Relaxed structures: R-3c PrAlO3(10-14) on P21/c La2Si2O7(011)

2 cells of PrAlO3(10-14) on 1 of La2Si2O7(011), with [1-210] along [100]; the film is strained by +4.9% and +1.7% in the plane and −1.8% along its normal. The learned potential PET-MAD placed the film on the substrate, for up to three pairs of terminations. DFT then relaxed up to 6 Å on each side of the interface, with the rest of the substrate held and the rest of the film rigid, and the same atoms of each slab alone.

The interface (28 Al, 24 La, 168 O, 28 Pr and 24 Si atoms), relaxed in r2SCAN+rVV10:
272
Lattice="5.4243 0 0 -0.0936 15.7818 0 0 0 53.76" pbc="T T F"
La 4.159 8.813 6.79
La 4.361 2.788 6.995
O 2.598 10.458 7.007
O 1.254 2.454 7.223
O 0.51 7.665 7.449
O -0.059 10.707 7.366
O 4.003 0.796 7.608
La 3.93 12.674 7.999
Si 1.398 10.665 8.1
O 2.923 4.249 8.194
O 0.158 4.462 8.265
O 3.037 7.548 8.314
Si 1.486 3.535 8.398
Si 1.482 7.847 8.74
O 5.3 14.545 8.674
O 1.75 12.05 8.832
Si 4.056 15.571 8.856
O 2.789 14.564 8.989
O 1.398 9.43 9.169
La 4.201 5.778 9.641
O 1.453 2.929 9.941
O 0.997 6.945 9.973
O 4.534 12.316 10.086
O 4.272 0.711 10.204
La 1.281 13.653 10.58
O 3.96 10.018 11.16
Si 1.524 3.777 11.328
O 2.748 4.847 11.326
O 3.736 7.356 11.413
Si 4.138 11.605 11.473
O 0.158 4.639 11.607
Si 4.211 0.273 11.754
Si 3.972 8.756 12.15
O 2.79 12.223 12.139
O -0.082 15.005 12.104
O 2.753 15.262 12.181
La 1.401 6.818 12.305
O -0.044 11.924 12.469
O 1.871 2.879 12.619
O 4.497 1.539 12.71
O 5.337 8.669 13.045
O 2.748 8.839 13.253
La 4.075 3.812 13.444
La 1.358 0.878 13.603
La 4.066 13.662 13.877
La 1.349 10.728 14.036
O 2.677 5.701 14.228
O 0.087 5.87 14.435
O 0.927 13.001 14.771
O 3.553 11.661 14.862
O 0.044 2.616 15.011
La 4.023 7.722 15.176
O 2.634 2.317 15.342
Si 1.452 5.784 15.331
O 2.578 15.059 15.3
O -0.011 15.317 15.376
Si 1.214 14.267 15.725
O 5.299 9.881 15.833
Si 1.278 2.92 16.023
O 1.738 7.153 16.131
Si 3.943 10.743 16.127
O 2.71 9.691 16.236
O 1.448 4.509 16.332
La 4.108 0.986 16.816
O 1.217 13.835 17.288
O 0.888 2.108 17.359
O 4.537 7.585 17.402
O 4.113 11.64 17.473
La 1.317 8.707 17.944
O 3.976 5.184 18.428
O 2.715 0.002 18.524
O 3.686 2.54 18.63
Si 1.388 14.732 18.634
Si 4.147 6.773 18.737
O 0.031 15.594 18.928
Si 4.117 11.208 19.036
Si 3.973 3.909 19.43
O 2.79 7.377 19.419
O 5.342 10.158 19.384
O 2.753 10.415 19.461
La 1.401 1.971 19.585
O 5.38 7.077 19.749
O 1.778 13.814 19.899
O 4.404 12.474 19.99
O 5.337 3.823 20.325
O 2.748 3.993 20.533
La 3.982 14.747 20.724
La 1.264 11.813 20.883
La 4.066 8.816 21.157
La 1.349 5.881 21.316
O 2.677 0.854 21.508
O 0.087 1.024 21.715
O 3.553 6.814 22.142
O 0.927 8.154 22.05
O -0.049 13.551 22.291
La 4.023 2.875 22.456
Si 1.448 0.937 22.591
O 2.578 10.213 22.58
O -0.002 10.472 22.629
O 2.471 13.212 22.746
Si 1.214 9.42 23.001
O 5.276 5.056 23.127
O 1.704 2.348 23.307
O 2.719 4.839 23.412
Si 3.921 5.933 23.436
Si 1.123 13.867 23.388
O 1.345 15.484 23.643
La 4.039 11.86 24.131
O 1.14 8.934 24.543
O 4.475 2.652 24.801
O 4.055 6.753 24.842
O 0.59 13.237 24.774
La 1.177 3.975 25.009
O 2.558 10.893 25.648
O 3.209 13.608 25.737
Si 1.35 9.824 25.897
O 4.229 0.342 25.97
Si 3.877 2.007 26.136
O 0.078 10.805 26.197
O 2.303 2.212 26.333
O 2.46 5.363 26.318
Si 3.906 6.04 26.347
O 5.237 5.158 26.526
Si 3.783 14.693 26.732
La 1.435 12.573 26.911
O 1.7 8.868 27.129
La 0.944 0.607 27.231
O 4.704 2.38 27.481
O 5.104 14.204 27.555
La 1.171 6.835 27.693
O 3.923 6.982 27.672
O 2.704 15.069 27.906
O 2.742 12.359 29.129
O 2.874 4.591 29.202
O 0.09 0.556 29.334
O 5.19 8.58 29.373
Pr 4.197 2.647 29.845
Pr 4.021 14.401 29.978
Pr 3.992 6.6 30.091
Pr 4.048 10.47 30.135
O 1.548 6.802 30.172
O 1.536 2.493 30.34
Al 1.616 4.329 30.369
Al 1.194 8.629 30.441
O 1.318 10.496 30.41
Al 1.509 12.437 30.444
Al 1.415 0.549 30.524
O 1.494 14.395 30.475
O 5.33 4.596 30.931
O 3.171 0.633 31.147
O 5.182 12.483 31.113
O 2.969 8.633 31.311
O 2.544 4.555 31.872
O 2.542 12.363 31.883
O 0.423 0.577 31.975
O 0.287 8.455 31.96
Al 4.209 0.608 32.826
O 4.274 2.618 32.839
Pr 1.434 2.586 32.938
Al 4.098 4.539 32.885
O 4.044 6.499 32.852
Pr 1.434 6.558 32.871
Al 4.125 8.514 32.879
Pr 1.403 10.467 32.932
O 4.239 10.49 32.878
Al 4.108 12.451 32.854
Pr 1.429 14.403 32.935
O 4.014 14.41 32.867
O 2.629 0.695 33.95
O 0.282 4.632 33.919
O 0.25 12.514 33.946
O 2.567 8.563 33.984
O 5.299 0.542 34.427
O 3.001 4.448 34.409
O 5.245 8.409 34.433
O 2.969 12.361 34.408
Al 1.461 0.595 35.495
O 1.297 2.57 35.499
Pr 4.169 2.568 35.492
Al 1.437 4.542 35.495
O 1.578 6.515 35.491
Pr 4.131 6.513 35.497
Al 1.415 8.486 35.495
O 1.25 10.46 35.499
Pr 4.122 10.459 35.492
Al 1.391 12.432 35.495
O 1.531 14.405 35.491
Pr 4.084 14.404 35.497
O 3.005 0.661 36.617
O 5.316 4.615 36.616
O 2.958 8.552 36.617
O 5.269 12.506 36.616
O 0.296 0.5 36.979
O 2.606 4.453 36.977
O 0.249 8.391 36.979
O 2.559 12.344 36.977
Al 4.173 0.572 38.098
Pr 1.442 2.543 38.1
O 4.313 2.545 38.094
Al 4.15 4.517 38.098
Pr 1.433 6.489 38.095
O 3.986 6.491 38.102
Al 4.126 8.463 38.098
Pr 1.396 10.434 38.1
O 4.267 10.436 38.094
Al 4.104 12.408 38.098
Pr 1.386 14.38 38.095
O 3.939 14.382 38.102
O 2.628 0.646 39.219
O 0.27 4.583 39.219
O 2.581 8.537 39.219
O 0.223 12.474 39.219
O 5.341 0.484 39.58
O 2.985 4.421 39.582
O 5.295 8.375 39.58
O 2.938 12.312 39.582
Al 1.462 0.548 40.701
O 1.298 2.522 40.705
Pr 4.169 2.52 40.698
Al 1.438 4.494 40.701
O 1.578 6.467 40.697
Pr 4.131 6.465 40.703
Al 1.415 8.439 40.701
O 1.251 10.413 40.705
Pr 4.122 10.411 40.698
Al 1.391 12.385 40.701
O 1.531 14.358 40.697
Pr 4.085 14.356 40.703
O 3.023 0.614 41.802
O 5.3 4.57 41.801
O 2.976 8.505 41.802
O 5.253 12.461 41.801
O 0.294 0.476 42.222
O 2.607 4.429 42.222
O 0.247 8.367 42.222
O 2.56 12.32 42.222
Al 4.181 0.542 43.333
Pr 1.446 2.506 43.33
Al 4.143 4.49 43.335
Pr 1.431 6.452 43.324
Al 4.135 8.433 43.333
Pr 1.399 10.396 43.33
Al 4.096 12.381 43.335
Pr 1.384 14.343 43.324
O 4.233 2.514 43.351
O 4.065 6.46 43.36
O 4.187 10.405 43.351
O 4.018 14.35 43.36
O 2.638 0.58 44.338
O 0.262 4.52 44.339
O 2.591 8.471 44.338
O 0.215 12.411 44.339
O 5.379 0.501 44.971
O 2.945 4.449 44.975
O 5.332 8.392 44.971
O 2.898 12.339 44.975
Al 1.669 0.539 45.849
Al 1.622 8.429 45.849
O 1.403 2.505 45.917
Al 1.23 4.487 45.85
O 1.473 6.452 45.911
O 1.356 10.396 45.917
Al 1.183 12.378 45.85
O 1.426 14.343 45.911
Pr 4.175 2.501 46.041
Pr 4.123 6.447 46.043
Pr 4.128 10.392 46.041
Pr 4.077 14.338 46.043
O 3.124 0.554 46.928
O 5.202 4.499 46.932
O 3.078 8.445 46.928
O 5.155 12.389 46.932

The strained slab of R-3c PrAlO3(10-14) alone (28 Al, 84 O and 28 Pr atoms), relaxed in r2SCAN+rVV10:
140
Lattice="5.4243 0 0 -0.0936 15.7818 0 0 0 30.72" pbc="T T F"
O 5.225 0.598 6.566
O 3.098 4.543 6.566
O 5.179 8.489 6.566
O 3.051 12.434 6.566
Pr 4.184 2.604 7.468
Pr 4.114 6.549 7.47
Pr 4.138 10.494 7.468
Pr 4.066 14.44 7.47
Al 1.248 0.616 7.634
O 1.375 2.602 7.598
Al 1.649 4.559 7.634
O 1.497 6.546 7.591
Al 1.201 8.507 7.634
O 1.328 10.493 7.599
Al 1.602 12.45 7.634
O 1.451 14.437 7.591
O 2.985 0.675 8.495
O 5.335 4.621 8.497
O 2.938 8.565 8.495
O 5.288 12.512 8.496
O 0.308 0.562 9.16
O 2.59 4.514 9.16
O 0.261 8.453 9.16
O 2.543 12.405 9.16
Al 4.164 0.613 10.137
Pr 1.436 2.593 10.149
O 4.262 2.587 10.097
Al 4.158 4.557 10.136
Pr 1.438 6.538 10.143
O 4.035 6.534 10.106
Al 4.117 8.504 10.137
Pr 1.389 10.484 10.149
O 4.215 10.478 10.096
Al 4.111 12.448 10.136
Pr 1.39 14.43 10.143
O 3.989 14.425 10.106
O 2.607 0.692 11.226
O 0.288 4.63 11.226
O 2.561 8.583 11.226
O 0.242 12.521 11.226
O 5.296 0.528 11.675
O 3.026 4.464 11.674
O 5.249 8.419 11.675
O 2.979 12.355 11.674
Al 1.461 0.6 12.758
O 1.297 2.574 12.762
Pr 4.168 2.572 12.755
Al 1.437 4.546 12.758
O 1.577 6.519 12.754
Pr 4.13 6.517 12.76
Al 1.414 8.491 12.758
O 1.25 10.465 12.762
Pr 4.121 10.463 12.755
Al 1.39 12.437 12.758
O 1.53 14.41 12.754
Pr 4.084 14.408 12.76
O 3.005 0.666 13.879
O 5.316 4.619 13.879
O 2.958 8.557 13.879
O 5.269 12.51 13.879
O 0.295 0.504 14.242
O 2.605 4.457 14.24
O 0.248 8.395 14.242
O 2.558 12.348 14.24
Al 4.173 0.577 15.361
Pr 1.442 2.548 15.363
O 4.313 2.549 15.357
Al 4.15 4.521 15.361
Pr 1.433 6.494 15.358
O 3.986 6.495 15.365
Al 4.126 8.467 15.361
Pr 1.395 10.438 15.363
O 4.266 10.44 15.357
Al 4.103 12.412 15.361
Pr 1.386 14.385 15.358
O 3.939 14.386 15.365
O 2.627 0.65 16.482
O 0.269 4.587 16.482
O 2.58 8.541 16.482
O 0.222 12.478 16.482
O 5.341 0.488 16.843
O 2.984 4.426 16.845
O 5.294 8.379 16.843
O 2.937 12.316 16.845
Al 1.461 0.552 17.964
O 1.297 2.526 17.968
Pr 4.168 2.524 17.961
Al 1.437 4.498 17.964
O 1.577 6.471 17.96
Pr 4.131 6.469 17.966
Al 1.414 8.443 17.964
O 1.25 10.417 17.968
Pr 4.121 10.415 17.961
Al 1.39 12.389 17.964
O 1.531 14.362 17.96
Pr 4.084 14.36 17.966
O 3.023 0.619 19.065
O 5.3 4.574 19.064
O 2.976 8.509 19.065
O 5.253 12.465 19.064
O 0.293 0.48 19.485
O 2.606 4.433 19.485
O 0.247 8.371 19.485
O 2.56 12.324 19.485
Al 4.181 0.547 20.596
Pr 1.445 2.51 20.593
O 4.233 2.518 20.614
Al 4.142 4.494 20.598
Pr 1.43 6.456 20.587
O 4.065 6.464 20.622
Al 4.134 8.437 20.596
Pr 1.399 10.401 20.593
O 4.186 10.409 20.614
Al 4.095 12.385 20.598
Pr 1.383 14.347 20.587
O 4.018 14.355 20.622
O 2.637 0.584 21.601
O 0.261 4.525 21.602
O 2.59 8.475 21.601
O 0.214 12.415 21.602
O 5.379 0.506 22.233
O 2.945 4.453 22.238
O 5.332 8.397 22.233
O 2.898 12.344 22.238
Al 1.668 0.543 23.111
Al 1.229 4.492 23.113
Al 1.621 8.434 23.111
Al 1.182 12.383 23.113
O 1.403 2.509 23.18
O 1.472 6.456 23.173
O 1.356 10.4 23.18
O 1.426 14.347 23.173
Pr 4.174 2.505 23.304
Pr 4.123 6.452 23.306
Pr 4.127 10.396 23.304
Pr 4.076 14.342 23.306
O 3.124 0.558 24.191
O 5.201 4.503 24.195
O 3.077 8.449 24.191
O 5.154 12.394 24.195
